Relaxed point defects in LuAlO3 (R3c)

Each is one defect in a periodic cell, named by the atoms that it adds and removes. Nearby atoms may have rearranged, and its site needn't be the most stable one. Unless it was free, the lattice is the bulk crystal's, which may come from another functional.

One Lu vacancy (Al16Lu15O48, net moment 3 μB), relaxed in r2SCAN:
79
Lattice="-5.2149 3.0108 8.4966 -5.2149 -3.0108 -8.4966 0 0 25.4897" pbc="T T T"
Al -5.161 -2.974 -8.361
Al -7.721 -1.545 -4.152
O -6.261 -1.848 -3.074
Al -5.201 -3 -2.104
O -4.712 -1.496 -0.902
Al -5.202 0.02 0.141
O -8.789 -0.355 1.072
O -6.255 -1.158 1.219
O -3.736 -0.274 1.319
Al -7.795 -1.454 2.236
Al -2.649 -1.516 2.339
O -4.218 -2.411 2.91
Lu -5.089 -0.101 3.114
O -7.343 0.014 3.345
O -2.757 -0.294 3.723
Al -5.222 -2.993 4.409
Al -7.799 1.489 4.443
O -5.284 -1.2 5.039
Lu -7.661 -1.509 5.249
O -8.785 0.361 5.553
O -6.314 1.258 5.587
Lu -2.67 -1.313 5.663
O -3.665 0.897 5.862
Al -5.21 0.005 6.516
O -6.764 -0.871 7.19
O -4.078 -1.223 7.447
Lu -7.723 1.361 7.37
O -1.557 -0.32 7.579
Lu -2.731 1.54 7.751
O -5.187 1.227 8.011
Al -7.813 -1.503 8.647
Al -2.607 -1.499 8.636
O -7.833 0.301 9.325
Lu -10.27 0.01 9.421
O -6.199 -1.857 9.592
O -3.126 0.036 9.692
Lu -5.338 0.131 9.942
O -6.319 2.328 10.025
Al -5.222 -2.999 10.759
O -6.723 0.28 11.739
O -4.734 -1.487 11.849
O -4.138 1.069 11.801
O -1.677 0.383 11.941
Al -5.282 0.005 12.939
O -8.789 -0.314 13.846
O -6.267 -1.229 13.987
O -3.73 -0.276 14.069
O -5.71 1.41 14.062
O -1.042 -0.595 14.364
Al -7.829 -1.487 15.03
Al -2.597 -1.484 15.008
O -4.159 -2.367 15.673
Lu -5.1 -0.095 15.851
O -7.308 -0.031 16.135
O -4.199 1.884 16.201
Lu -0.162 0.036 16.296
O -2.583 -0.28 16.493
O -5.223 -1.212 17.82
Lu -7.66 -1.51 17.996
O -8.879 0.349 18.212
O -6.338 1.272 18.312
Lu -2.711 -1.371 18.418
O -3.654 0.871 18.626
Al -5.269 0.028 19.25
O -6.83 -0.767 19.894
Lu -7.738 1.37 20.102
O -4.021 -1.057 20.24
O -1.587 -0.32 20.31
Lu -2.809 1.529 20.583
O -5.2 1.23 20.751
O -7.836 0.307 22.046
Lu -10.198 -0.031 22.226
O -3.119 0.028 22.447
Lu -5.346 0.093 22.671
O -6.688 0.314 24.465
O -4.162 1.206 24.568
O -1.614 0.346 24.738
O -5.722 1.531 26.682
O -4.234 1.903 28.919
